Relaxed surfaces of Sc3Pd2Au4 (I4/mmm)

Miller indices refer to the conventional cell with roughly a = 3.5 Å, c = 26.0 Å. A slab's termination, or an adsorbate's site, needn't be the most stable one. Unless it was free, the lattice is the bulk crystal's, which may come from another functional.

A (110) slab (20 Au, 10 Pd and 15 Sc atoms), relaxed in r2SCAN:
45
Lattice="4.9477 0 0 -2.4739 13.1054 0 0 0 24.7955" pbc="T T F"
Sc 0 0 7.473
Au 2.474 1.43 7.478
Sc 2.475 4.318 7.495
Au 0 5.761 7.462
Au 2.473 7.345 7.462
Sc -0.001 8.787 7.495
Au 0 11.675 7.478
Pd 0 2.952 7.621
Pd 2.474 10.153 7.621
Sc 2.474 0 9.919
Au 0 1.42 9.941
Pd 2.475 2.961 9.903
Sc 0.001 4.316 9.943
Au 2.475 5.759 9.933
Au -0.001 7.347 9.933
Sc 2.473 8.789 9.943
Pd -0.001 10.145 9.903
Au 2.474 11.686 9.941
Sc 0 0 12.398
Au 2.474 1.438 12.398
Pd -0.002 2.942 12.398
Sc 2.473 4.312 12.398
Au -0.001 5.764 12.398
Au 2.475 7.341 12.398
Sc 0.001 8.794 12.398
Pd 2.476 10.164 12.398
Au 0 11.668 12.398
Sc 2.474 0 14.877
Au 0 1.42 14.854
Pd 2.475 2.961 14.892
Sc 0.001 4.316 14.852
Au 2.475 5.759 14.862
Au -0.001 7.347 14.862
Sc 2.473 8.789 14.852
Pd -0.001 10.145 14.892
Au 2.474 11.686 14.854
Pd 0 2.952 17.174
Pd 2.474 10.153 17.174
Sc 0 0 17.323
Au 2.474 1.43 17.318
Sc 2.475 4.318 17.3
Au 0 5.761 17.333
Au 2.473 7.345 17.333
Sc -0.001 8.787 17.3
Au 0 11.675 17.318

A (001) slab (4 Au, 2 Pd and 3 Sc atoms), relaxed in r2SCAN:
9
Lattice="3.4986 0 0 0 3.4986 0 0 0 26.4266" pbc="T T F"
Au 0 0 7.423
Sc 1.749 1.749 8.932
Pd 0 0 10.292
Au 1.749 1.749 11.767
Sc 0 0 13.213
Au 1.749 1.749 14.66
Pd 0 0 16.135
Sc 1.749 1.749 17.495
Au 0 0 19.004

A (112) slab (20 Au, 10 Pd and 15 Sc atoms), relaxed in r2SCAN:
45
Lattice="4.9477 0 0 0 13.3369 0 0 0 26.7618" pbc="T T F"
Au 0 6.818 7.658
Sc 2.474 8.272 7.848
Pd 0 9.556 8.156
Au 2.474 11.039 8.259
Sc 0 12.414 8.543
Au 2.474 0.48 8.83
Pd 0 1.914 9.244
Sc 2.474 3.312 9.352
Au 0 4.682 9.457
Au 2.474 6.242 9.775
Sc 0 7.703 10.216
Pd 2.474 9.043 10.409
Au 0 10.554 10.728
Sc 2.474 11.964 10.947
Au 0 0.013 11.24
Pd 2.474 1.545 11.503
Sc 0 2.882 11.755
Au 2.474 4.312 12.002
Au 0 5.83 12.315
Sc 2.474 7.25 12.574
Pd 0 8.597 12.852
Au 2.474 10.086 13.12
Sc 0 11.501 13.381
Au 2.474 12.917 13.642
Pd 0 1.069 13.91
Sc 2.474 2.416 14.187
Au 0 3.836 14.447
Au 2.474 5.353 14.76
Sc 0 6.784 15.006
Pd 2.474 8.121 15.259
Au 0 9.653 15.522
Sc 2.474 11.039 15.815
Au 0 12.448 16.034
Pd 2.474 0.623 16.353
Sc 0 1.963 16.546
Au 2.474 3.424 16.987
Au 0 4.984 17.304
Sc 2.474 6.354 17.409
Pd 0 7.751 17.518
Au 2.474 9.185 17.932
Sc 0 10.589 18.219
Au 2.474 11.963 18.503
Pd 0 0.11 18.606
Sc 2.474 1.394 18.914
Au 0 2.848 19.104

A (114) slab (20 Au, 10 Pd and 15 Sc atoms), relaxed in r2SCAN with the first 17 atoms held:
45
Lattice="4.9477 0 0 2.4739 14.0083 0 0 0 26.7013" pbc="T T F"
Pd 2.474 0.128 11.31
Pd 2.474 7.764 11.549
Sc 4.948 1.414 11.796
Au 4.948 9.167 12.079
Au 2.474 2.771 12.308
Sc 2.474 10.513 12.587
Au 4.948 4.248 12.866
Au 4.948 11.859 13.095
Sc 2.474 5.605 13.378
Pd 2.474 13.262 13.625
Pd 4.948 6.89 13.863
Sc 2.474 0.54 14.11
Au 2.474 8.294 14.393
Au 4.948 1.897 14.623
Sc 4.948 9.639 14.901
Au 2.474 3.374 15.18
Au 2.474 10.985 15.409
Au 4.948 10.849 7.704
Sc 2.474 12.327 8.041
Au 4.948 5.964 8.453
Au 4.948 13.623 8.451
Sc 2.474 7.393 8.865
Pd 4.948 0.886 9.135
Pd 4.948 8.6 9.328
Sc 2.474 2.254 9.511
Au 2.474 10.048 9.65
Au 4.948 3.575 9.881
Sc 4.948 11.392 10.317
Au 2.474 5.082 10.464
Au 2.474 12.687 10.812
Sc 4.948 6.452 11.124
Sc 4.948 4.731 15.652
Pd 4.948 12.443 15.942
Pd 2.474 6.04 16.194
Sc 2.474 13.716 16.385
Au 4.948 7.486 16.732
Au 2.474 1.088 17.045
Sc 2.474 8.757 17.228
Au 4.948 2.521 17.621
Au 4.948 10.126 17.7
Sc 2.474 3.912 17.9
Pd 2.474 11.544 18.107
Pd 4.948 5.197 18.177
Sc 4.948 12.764 18.606
Au 4.948 0.135 19.064
